Relaxed structures from a DFT study of these cases:
- the reaction BuPO3H2 → O2P(OH)Bu* + H* (by O-H scission, opening one of the surface's Si-O bonds; BuPO3H2 = butylphosphonic acid) on methylated amorphous SiO2 (a model of SiOCH), with 2.8 Si-CH3 and 1.4 OH per nm²
- the reaction OH* + BuPO3H2 → O2P(OH)Bu* + H2O (BuPO3H2 = butylphosphonic acid) on methylated amorphous SiO2 (a model of SiOCH), with 2.8 Si-CH3 and 1.4 OH per nm²
- butylphosphonic acid adsorbed on methylated amorphous SiO2 (a model of SiOCH), with 2.8 Si-CH3 and 1.4 OH per nm²

They can include metastable forms and reference structures, such as a clean host or a free molecule. Learned potentials proposed many of the starting structures, and made any amorphous part.

A slab (C4H20O56Si29), relaxed in r2SCAN+rVV10 with the first 34 atoms held:
109
Lattice="12.0481 0 0 -0.1842 12.0409 0 0 0 35" pbc="T T F"
H 6.495 8.504 6
H 1.397 2.37 6.221
H 5.891 4.253 6.189
H 11.44 11.547 6.236
O 0.269 11.59 6.618
O 0.771 2.226 6.933
O 8.161 3.645 7.092
H 10.634 4.226 7.212
Si 6.606 3.958 7.436
Si 6.571 8.685 7.449
Si 0.771 0.764 7.654
O 7.192 10.182 7.744
H 2.94 4.14 7.884
Si 9.444 3.98 8.027
O 5.941 2.668 8.148
O 7.549 7.546 8.092
O 5.076 8.57 8.086
O 2.237 0.405 8.21
O 6.488 5.182 8.481
O 9.145 0.083 8.704
O 11.695 0.874 8.784
O 9.067 5.368 8.81
O 3.884 10.753 8.875
O 9.703 2.679 8.951
Si 7.654 6.183 8.968
Si 7.948 10.878 9
Si 3.326 0.06 9.346
Si 10.2 1.178 9.301
Si 4.285 9.267 9.312
O 8.806 9.659 9.647
O 2.968 8.441 9.835
O 6.863 11.426 10.101
O 5.329 9.28 10.562
O 2.308 11.819 10.685
Si 3.015 4.298 9.331
O 3.013 5.893 9.468
O 4.473 1.163 9.661
Si 5.366 2.514 9.669
O 4.383 3.744 9.99
O 1.801 3.599 10.151
O 7.307 6.462 10.516
Si 2.85 7.023 10.58
O 6.536 2.623 10.808
O 10.323 1.087 10.904
Si 9.204 9.481 11.211
O 1.407 6.793 11.287
O 11.726 3.26 11.543
O 10.683 10.026 11.476
O 4.136 7.032 11.582
Si 1.298 3.315 11.667
O 9.02 7.967 11.719
Si 7.093 11.465 11.714
Si 10.466 2.334 11.927
O 9.038 3.155 11.869
Si 4.968 8.401 11.919
Si 7.577 2.411 12.036
Si 7.675 7.091 11.951
Si 2.006 0.293 12.134
O 7.932 0.845 12.07
O 8.179 10.352 12.095
O 1.966 1.928 12.213
O 0.316 11.83 12.335
O 6.409 7.964 12.517
O 1.683 4.575 12.644
O 5.863 11.261 12.74
Si 1.156 6.124 12.751
Si 11.434 10.604 12.784
O 3.976 9.247 12.869
O 8.005 5.962 13.034
O 0.267 9.352 13.294
O 2.74 11.615 13.259
O 10.755 1.819 13.418
O 11.694 6.129 13.351
O 7.07 2.763 13.536
O 1.927 7.171 13.741
H 9.201 3.883 13.751
O 10.391 11.239 13.871
Si 3.353 10.279 13.959
Si 1.133 8.479 14.352
Si 5.965 11.241 14.406
Si 10.316 0.689 14.493
O 9.161 4.275 14.634
Si 8.498 5.772 14.576
H 7.073 9.115 14.69
H 8.281 10.39 14.73
O 6.229 0.724 14.921
O 8.783 1.039 14.858
Si 7.369 1.871 14.907
Si 11.301 6.481 14.931
O 2.264 9.497 14.881
O 4.533 10.711 14.949
O 9.71 6.802 14.961
C 7.276 10.127 15.045
H 6.224 5.47 15.43
O 0.062 7.846 15.387
H 11.444 4.158 15.69
C 7.093 6.06 15.723
H 6.81 7.114 15.682
O 11.256 0.751 15.809
C 11.838 5.112 16.039
H 0.881 5.058 16.059
H 7.236 10.122 16.137
H 11.166 1.507 16.391
C 7.197 2.779 16.491
H 6.267 3.348 16.52
H 8.028 3.446 16.7
H 7.344 5.826 16.758
H 11.497 5.283 17.063
H 7.141 2.026 17.28

A slab (C8H29O58PSi29), relaxed in r2SCAN+rVV10 with the first 34 atoms held:
125
Lattice="12.0481 0 0 -0.1842 12.0409 0 0 0 35" pbc="T T F"
H 6.495 8.504 6
H 1.397 2.37 6.221
H 5.891 4.253 6.189
H 11.44 11.547 6.236
O 0.269 11.59 6.618
O 0.771 2.226 6.933
O 8.161 3.645 7.092
H 10.634 4.226 7.212
Si 6.606 3.958 7.436
Si 6.571 8.685 7.449
Si 0.771 0.764 7.654
O 7.192 10.182 7.744
H 2.94 4.14 7.884
Si 9.444 3.98 8.027
O 5.941 2.668 8.148
O 7.549 7.546 8.092
O 5.076 8.57 8.086
O 2.237 0.405 8.21
O 6.488 5.182 8.481
O 9.145 0.083 8.704
O 11.695 0.874 8.784
O 9.067 5.368 8.81
O 3.884 10.753 8.875
O 9.703 2.679 8.951
Si 7.654 6.183 8.968
Si 7.948 10.878 9
Si 3.326 0.06 9.346
Si 10.2 1.178 9.301
Si 4.285 9.267 9.312
O 8.806 9.659 9.647
O 2.968 8.441 9.835
O 6.863 11.426 10.101
O 5.329 9.28 10.562
O 2.308 11.819 10.685
Si 3.009 4.298 9.335
O 3.004 5.892 9.482
O 4.475 1.163 9.663
Si 5.367 2.516 9.67
O 4.379 3.743 9.991
O 1.795 3.604 10.161
O 7.307 6.469 10.516
Si 2.852 7.028 10.591
O 6.543 2.638 10.805
O 10.327 1.082 10.906
Si 9.219 9.475 11.201
O 1.415 6.806 11.314
O 10.718 9.994 11.413
O 11.732 3.242 11.575
O 4.139 7.038 11.59
Si 1.303 3.313 11.68
O 9.024 7.968 11.722
Si 7.105 11.46 11.714
O 9.055 3.143 11.894
Si 4.969 8.411 11.924
Si 10.475 2.309 11.952
Si 7.581 2.414 12.034
Si 7.673 7.099 11.951
Si 2.02 0.298 12.136
O 7.93 0.849 12.054
O 8.212 10.364 12.087
O 1.984 1.932 12.218
O 0.323 11.839 12.317
O 6.413 7.979 12.518
O 1.673 4.577 12.657
Si 11.458 10.586 12.716
Si 1.151 6.123 12.768
O 5.888 11.244 12.753
O 3.972 9.257 12.866
O 7.993 5.969 13.034
O 0.315 9.353 13.233
O 2.749 11.622 13.261
O 10.769 1.774 13.443
O 11.684 6.154 13.363
O 7.071 2.761 13.535
H 9.22 3.909 13.739
O 1.918 7.151 13.783
O 10.368 11.185 13.775
Si 3.36 10.29 13.968
Si 1.149 8.496 14.329
Si 10.276 0.606 14.446
Si 5.974 11.238 14.421
O 9.193 4.306 14.62
Si 8.494 5.785 14.574
H 8.283 10.324 14.712
O 8.746 0.963 14.791
H 7.021 9.106 14.802
O 6.205 0.729 14.924
Si 7.367 1.851 14.893
Si 11.28 6.529 14.933
O 2.275 9.495 14.876
O 9.689 6.843 14.955
O 4.545 10.699 14.955
C 7.28 10.129 15.08
H 6.224 5.463 15.43
O 0.013 7.943 15.359
C 7.095 6.046 15.732
H 6.812 7.101 15.72
O 11.126 0.653 15.828
H 11.471 4.24 15.794
H 0.887 5.19 16.117
C 11.843 5.22 16.091
H 11.242 9.556 16.214
H 7.289 10.193 16.172
C 7.283 2.764 16.48
H 6.395 3.394 16.528
O 10.694 10.282 16.559
H 8.165 3.371 16.664
H 7.353 5.786 16.758
O 0.88 11.531 16.937
P 11.469 11.631 16.907
H 11.497 5.43 17.106
H 7.194 2.019 17.273
H 8.879 0.295 17.467
C 10.823 0.132 18.402
H 8.946 10.851 18.356
C 9.128 11.928 18.388
H 11.053 1.195 18.521
H 6.602 0.396 18.722
H 11.111 11.647 19.236
C 7.124 0.094 19.633
C 8.594 0.489 19.59
H 8.691 1.579 19.565
H 6.832 11.051 19.72
H 9.09 0.159 20.51
H 6.607 0.551 20.477

A slab (C8H29O58PSi29), relaxed in r2SCAN+rVV10 with the first 34 atoms held:
125
Lattice="12.0481 0 0 -0.1842 12.0409 0 0 0 35" pbc="T T F"
H 6.495 8.504 6
H 1.397 2.37 6.221
H 5.891 4.253 6.189
H 11.44 11.547 6.236
O 0.269 11.59 6.618
O 0.771 2.226 6.933
O 8.161 3.645 7.092
H 10.634 4.226 7.212
Si 6.606 3.958 7.436
Si 6.571 8.685 7.449
Si 0.771 0.764 7.654
O 7.192 10.182 7.744
H 2.94 4.14 7.884
Si 9.444 3.98 8.027
O 5.941 2.668 8.148
O 7.549 7.546 8.092
O 5.076 8.57 8.086
O 2.237 0.405 8.21
O 6.488 5.182 8.481
O 9.145 0.083 8.704
O 11.695 0.874 8.784
O 9.067 5.368 8.81
O 3.884 10.753 8.875
O 9.703 2.679 8.951
Si 7.654 6.183 8.968
Si 7.948 10.878 9
Si 3.326 0.06 9.346
Si 10.2 1.178 9.301
Si 4.285 9.267 9.312
O 8.806 9.659 9.647
O 2.968 8.441 9.835
O 6.863 11.426 10.101
O 5.329 9.28 10.562
O 2.308 11.819 10.685
Si 3.01 4.301 9.328
O 3.021 5.898 9.45
O 4.479 1.16 9.658
Si 5.363 2.514 9.669
O 4.375 3.741 9.991
O 1.785 3.63 10.15
O 7.317 6.462 10.518
Si 2.86 7.019 10.57
O 6.534 2.629 10.811
O 10.326 1.09 10.905
Si 9.211 9.485 11.209
O 1.423 6.79 11.289
O 10.689 10.038 11.467
O 11.736 3.257 11.568
O 4.154 7.017 11.564
Si 1.312 3.318 11.672
O 9.034 7.971 11.718
Si 7.093 11.461 11.715
Si 10.469 2.335 11.929
O 9.039 3.155 11.869
Si 4.982 8.385 11.913
Si 7.577 2.411 12.034
Si 7.692 7.09 11.95
Si 2.024 0.305 12.142
O 7.927 0.844 12.066
O 8.187 10.355 12.096
O 2.003 1.936 12.173
O 0.331 11.837 12.33
O 6.424 7.961 12.513
O 1.7 4.578 12.65
O 5.869 11.247 12.748
Si 1.176 6.122 12.752
Si 11.45 10.613 12.768
O 3.991 9.196 12.895
O 8.023 5.964 13.035
O 2.797 11.578 13.196
O 0.276 9.353 13.276
O 10.733 1.814 13.426
O 11.714 6.137 13.356
O 7.078 2.755 13.541
H 9.21 3.878 13.748
O 1.946 7.183 13.738
Si 3.375 10.272 13.939
O 10.413 11.233 13.876
Si 1.134 8.479 14.334
Si 5.965 11.236 14.414
Si 10.286 0.68 14.476
O 9.177 4.273 14.629
Si 8.514 5.768 14.576
H 7.047 9.106 14.729
H 8.278 10.359 14.714
O 8.754 0.983 14.844
O 6.209 0.72 14.927
Si 7.362 1.854 14.907
Si 11.316 6.482 14.935
O 2.246 9.532 14.883
O 1.473 1.121 15.024
O 9.725 6.799 14.966
O 4.535 10.691 14.956
C 7.275 10.121 15.057
H 6.237 5.471 15.424
O 0.074 7.855 15.383
C 7.11 6.049 15.727
H 6.836 7.106 15.709
H 11.409 4.173 15.751
O 11.119 0.844 15.874
H 0.898 5.022 16.008
C 11.858 5.12 16.049
H 7.259 10.142 16.149
H 1.304 10.777 16.095
P 0.633 0.723 16.161
C 7.235 2.761 16.496
H 6.328 3.364 16.539
O 0.626 11.247 16.61
H 8.096 3.392 16.693
H 7.361 5.791 16.757
H 11.58 5.334 17.083
H 7.164 2.005 17.282
H 0.642 2.72 17.381
C 0.823 1.677 17.66
H 1.879 1.601 17.939
H 10.921 1.284 18.486
C 11.964 1.258 18.816
H 0.128 0.22 19.09
H 11.913 3.192 19.748
C 0.084 2.158 20.034
H 1.132 2.145 20.353
H 10.183 1.763 20.897
C 11.235 1.741 21.191
H 11.465 0.724 21.517
H 11.355 2.402 22.051

A slab (C4H20O56Si29), relaxed in r2SCAN+rVV10 with the first 34 atoms held:
109
Lattice="12.0481 0 0 -0.1842 12.0409 0 0 0 35" pbc="T T F"
H 6.495 8.504 6
H 1.397 2.37 6.221
H 5.891 4.253 6.189
H 11.44 11.547 6.236
O 0.269 11.591 6.618
O 0.771 2.226 6.933
O 8.161 3.645 7.092
H 10.633 4.226 7.212
Si 6.606 3.958 7.436
Si 6.571 8.685 7.449
Si 0.771 0.764 7.654
O 7.192 10.182 7.743
H 2.94 4.14 7.884
Si 9.444 3.98 8.027
O 5.941 2.668 8.147
O 7.549 7.546 8.092
O 5.076 8.57 8.086
O 2.237 0.405 8.21
O 6.488 5.182 8.481
O 9.145 0.083 8.704
O 11.695 0.874 8.784
O 9.067 5.368 8.81
O 3.884 10.753 8.875
O 9.703 2.679 8.951
Si 7.654 6.183 8.968
Si 7.948 10.878 9.001
Si 3.326 0.06 9.346
Si 10.2 1.178 9.301
Si 4.285 9.267 9.312
O 8.806 9.659 9.647
O 2.968 8.441 9.835
O 6.863 11.426 10.101
O 5.329 9.28 10.562
O 2.308 11.819 10.685
Si 3.013 4.297 9.331
O 3.008 5.892 9.471
O 4.473 1.163 9.663
Si 5.366 2.515 9.669
O 4.382 3.745 9.989
O 1.8 3.594 10.15
O 7.307 6.466 10.516
Si 2.849 7.024 10.582
O 6.538 2.632 10.807
O 10.325 1.084 10.903
Si 9.203 9.483 11.212
O 1.407 6.794 11.293
O 10.682 10.032 11.477
O 11.729 3.253 11.551
O 4.136 7.032 11.582
Si 1.301 3.314 11.668
O 9.02 7.971 11.72
Si 7.091 11.468 11.715
Si 10.468 2.325 11.933
O 9.044 3.152 11.874
Si 4.97 8.401 11.918
Si 7.577 2.416 12.036
Si 7.675 7.093 11.952
Si 2.01 0.295 12.132
O 7.928 0.849 12.061
O 8.181 10.358 12.097
O 1.972 1.928 12.216
O 0.32 11.832 12.338
O 6.41 7.968 12.517
O 1.689 4.574 12.642
O 5.863 11.262 12.744
Si 1.16 6.121 12.756
Si 11.44 10.601 12.781
O 3.974 9.247 12.868
O 8.004 5.964 13.032
O 0.282 9.35 13.279
O 2.739 11.618 13.263
O 10.761 1.8 13.419
O 11.701 6.125 13.361
O 7.067 2.766 13.535
H 9.219 3.89 13.735
O 1.935 7.168 13.746
O 10.422 11.23 13.897
Si 3.356 10.279 13.957
Si 1.137 8.475 14.346
Si 5.962 11.252 14.411
Si 10.305 0.688 14.505
O 9.177 4.278 14.619
Si 8.504 5.769 14.573
H 7.046 9.12 14.75
H 8.272 10.377 14.693
O 8.762 1.012 14.822
O 6.212 0.737 14.921
Si 7.368 1.871 14.906
Si 11.301 6.479 14.941
O 2.261 9.503 14.881
O 9.71 6.807 14.956
O 4.531 10.711 14.95
C 7.275 10.143 15.054
H 6.24 5.428 15.431
O 0.061 7.855 15.382
C 7.096 6.038 15.722
H 6.79 7.085 15.678
H 11.454 4.162 15.756
O 11.116 0.877 15.892
H 11.928 0.387 16.024
H 0.88 5.088 16.099
C 11.836 5.131 16.07
H 7.275 10.184 16.146
C 7.236 2.769 16.498
H 6.309 3.337 16.564
H 8.078 3.427 16.688
H 7.351 5.812 16.757
H 11.492 5.323 17.088
H 7.209 2.006 17.279

A slab (C8H31O59PSi29), relaxed in r2SCAN+rVV10 with the first 34 atoms held:
128
Lattice="12.0481 0 0 -0.1842 12.0409 0 0 0 35" pbc="T T F"
H 6.495 8.504 6
H 1.397 2.37 6.221
H 5.891 4.253 6.189
H 11.44 11.547 6.236
O 0.269 11.59 6.618
O 0.771 2.226 6.933
O 8.161 3.645 7.092
H 10.634 4.226 7.212
Si 6.606 3.958 7.436
Si 6.571 8.685 7.449
Si 0.771 0.764 7.654
O 7.192 10.182 7.744
H 2.94 4.14 7.884
Si 9.444 3.98 8.027
O 5.941 2.668 8.148
O 7.549 7.546 8.092
O 5.076 8.57 8.086
O 2.237 0.405 8.21
O 6.488 5.182 8.481
O 9.145 0.083 8.704
O 11.695 0.874 8.784
O 9.067 5.368 8.81
O 3.884 10.753 8.875
O 9.703 2.679 8.951
Si 7.654 6.183 8.968
Si 7.948 10.878 9
Si 3.326 0.06 9.346
Si 10.2 1.178 9.301
Si 4.285 9.267 9.312
O 8.806 9.659 9.647
O 2.968 8.441 9.835
O 6.863 11.426 10.101
O 5.329 9.28 10.562
O 2.308 11.819 10.685
Si 3.024 4.313 9.327
O 3.057 5.909 9.442
O 4.476 1.16 9.659
Si 5.366 2.512 9.669
O 4.377 3.737 9.993
O 1.794 3.665 10.165
O 7.314 6.468 10.515
Si 2.872 7.017 10.572
O 6.532 2.628 10.811
O 10.327 1.089 10.903
Si 9.215 9.49 11.211
O 1.436 6.735 11.281
O 11.732 3.255 11.547
O 10.687 10.056 11.476
O 4.152 7.029 11.58
Si 1.299 3.317 11.666
O 9.039 7.973 11.716
Si 7.104 11.472 11.711
O 9.037 3.167 11.848
Si 10.459 2.336 11.925
Si 7.695 7.094 11.948
Si 4.987 8.397 11.92
Si 7.582 2.418 12.031
Si 2.024 0.301 12.141
O 7.941 0.853 12.056
O 8.18 10.351 12.095
O 2.006 1.944 12.185
O 0.329 11.86 12.35
O 6.431 7.968 12.514
O 1.683 4.549 12.706
O 5.876 11.276 12.746
Si 1.161 6.119 12.76
Si 11.436 10.637 12.788
O 4.012 9.227 12.897
O 8.016 5.957 13.023
O 2.796 11.599 13.212
O 11.694 6.133 13.341
O 0.275 9.376 13.279
O 10.718 1.839 13.421
O 7.076 2.756 13.536
O 1.924 7.183 13.735
H 9.257 3.885 13.774
O 10.393 11.265 13.873
Si 3.367 10.278 13.956
Si 1.13 8.499 14.339
H 2.505 3.589 14.406
Si 5.973 11.248 14.404
Si 10.312 0.717 14.524
Si 8.492 5.771 14.571
O 9.154 4.276 14.651
H 7.063 9.133 14.745
H 8.289 10.394 14.706
O 8.747 0.987 14.849
O 6.186 0.748 14.928
Si 7.379 1.876 14.912
Si 11.291 6.5 14.919
O 9.7 6.814 14.944
O 2.27 9.505 14.874
O 4.539 10.728 14.954
C 7.289 10.154 15.058
O 1.669 1.243 15.204
O 3.022 3.416 15.208
H 6.215 5.465 15.411
O 0.05 7.869 15.367
H 0.093 0.992 15.703
H 11.464 4.177 15.72
C 7.082 6.055 15.711
H 6.796 7.108 15.678
H 4.588 1.163 15.76
O 11.167 0.916 15.865
P 2.589 2.098 15.995
C 11.842 5.149 16.038
H 0.887 5.125 16.052
H 7.277 10.19 16.15
O 3.953 1.46 16.443
C 7.208 2.777 16.499
H 6.297 3.376 16.524
H 8.065 3.408 16.717
H 7.33 5.813 16.745
H 11.508 5.335 17.061
H 7.122 2.02 17.282
H 0.96 3.12 17.305
C 1.887 2.602 17.558
H 1.056 0.646 17.926
H 2.552 3.329 18.034
C 1.603 1.413 18.482
H 2.551 0.965 18.787
H 10.904 1.563 18.76
H 11.443 3.236 18.834
C 11.43 2.291 19.382
C 0.788 1.805 19.713
H 10.847 2.453 20.29
H 1.326 2.572 20.28
H 0.721 0.931 20.368

A slab (C4H20O56Si29), relaxed in r2SCAN+rVV10 with the first 34 atoms held:
109
Lattice="12.0481 0 0 -0.1842 12.0409 0 0 0 35" pbc="T T F"
H 6.495 8.504 6
H 1.397 2.37 6.221
H 5.891 4.253 6.189
H 11.44 11.547 6.236
O 0.269 11.59 6.618
O 0.771 2.226 6.933
O 8.161 3.645 7.092
H 10.634 4.226 7.212
Si 6.606 3.958 7.436
Si 6.571 8.685 7.449
Si 0.771 0.764 7.654
O 7.192 10.182 7.744
H 2.94 4.14 7.884
Si 9.444 3.98 8.027
O 5.941 2.668 8.148
O 7.549 7.546 8.092
O 5.076 8.57 8.086
O 2.237 0.405 8.21
O 6.488 5.182 8.481
O 9.145 0.083 8.704
O 11.695 0.874 8.784
O 9.067 5.368 8.81
O 3.884 10.753 8.875
O 9.703 2.679 8.951
Si 7.654 6.183 8.968
Si 7.948 10.878 9
Si 3.326 0.06 9.346
Si 10.2 1.178 9.301
Si 4.285 9.267 9.312
O 8.806 9.659 9.647
O 2.968 8.441 9.835
O 6.863 11.426 10.101
O 5.329 9.28 10.562
O 2.308 11.819 10.685
Si 3.014 4.297 9.331
O 3.009 5.892 9.471
O 4.473 1.164 9.663
Si 5.367 2.515 9.67
O 4.383 3.745 9.99
O 1.801 3.595 10.151
O 7.306 6.465 10.516
Si 2.849 7.024 10.582
O 6.538 2.628 10.809
O 10.325 1.085 10.903
Si 9.202 9.481 11.212
O 1.408 6.794 11.293
O 11.728 3.255 11.549
O 10.681 10.029 11.474
O 4.136 7.032 11.583
Si 1.3 3.315 11.668
O 9.019 7.969 11.72
Si 7.092 11.467 11.715
Si 10.469 2.326 11.933
O 9.043 3.151 11.876
Si 4.968 8.402 11.918
Si 7.578 2.413 12.039
Si 7.673 7.092 11.952
Si 2.008 0.295 12.132
O 7.931 0.847 12.063
O 8.18 10.355 12.097
O 1.969 1.929 12.217
O 0.318 11.831 12.334
O 6.409 7.968 12.517
O 1.689 4.575 12.643
O 5.863 11.263 12.744
Si 1.16 6.121 12.756
Si 11.439 10.599 12.777
O 3.972 9.249 12.866
O 8 5.964 13.034
O 0.282 9.349 13.276
O 2.736 11.62 13.264
O 10.765 1.8 13.419
O 11.7 6.126 13.36
O 7.069 2.76 13.538
H 9.213 3.892 13.738
O 1.935 7.17 13.746
O 10.42 11.229 13.891
Si 3.354 10.28 13.957
Si 1.136 8.476 14.345
Si 5.964 11.247 14.411
Si 10.311 0.686 14.504
O 9.168 4.279 14.622
Si 8.5 5.772 14.575
H 7.052 9.114 14.716
H 8.274 10.377 14.72
O 8.771 1.013 14.832
O 6.221 0.73 14.926
Si 7.374 1.867 14.91
Si 11.3 6.482 14.939
O 2.257 9.508 14.881
O 4.529 10.713 14.949
O 9.709 6.809 14.954
C 7.27 10.129 15.052
H 6.229 5.466 15.432
O 0.058 7.859 15.38
C 7.1 6.052 15.728
H 6.819 7.107 15.702
H 11.431 4.169 15.772
O 11.133 0.864 15.886
H 11.961 0.395 15.995
H 0.878 5.075 16.077
C 11.835 5.136 16.07
H 7.244 10.142 16.144
C 7.237 2.771 16.497
H 6.326 3.367 16.544
H 8.095 3.407 16.698
H 7.355 5.803 16.759
H 11.514 5.345 17.093
H 7.174 2.013 17.281
